Relaxed point defects in Hf5CuGe3 (P63/mcm)

Each is one defect in a periodic cell, named by the atoms that it adds and removes. Nearby atoms may have rearranged, and its site needn't be the most stable one. Unless it was free, the lattice is the bulk crystal's, which may come from another functional.

One interstitial O atom (Cu2Ge6Hf10O), relaxed in r2SCAN with the lattice free:
19
Lattice="0.0492 0.0852 -5.7981 -8.0906 -0.1419 0.0717 -3.9225 7.0776 -0.0716" pbc="T T T"
Hf -3.933 2.376 -5.797
Hf -8.074 4.767 -5.797
O -9.926 5.836 -5.797
Cu -11.89 6.97 -5.797
Hf -1.006 1.924 -4.434
Ge -6.473 2.712 -4.398
Ge -3.088 0.031 -4.279
Hf -5.063 5.163 -4.322
Ge -2.427 4.205 -4.184
Hf -5.872 0.004 -4.107
Cu -0.019 0.059 -2.898
Hf -4.054 2.389 -2.898
Hf -7.971 4.65 -2.898
Hf -2.898 5.155 -1.689
Ge -4.813 0.071 -1.612
Hf -6.961 1.875 -1.474
Ge -1.53 2.731 -1.517
Ge -5.543 4.322 -1.397
Hf -6.05 7.059 -1.434
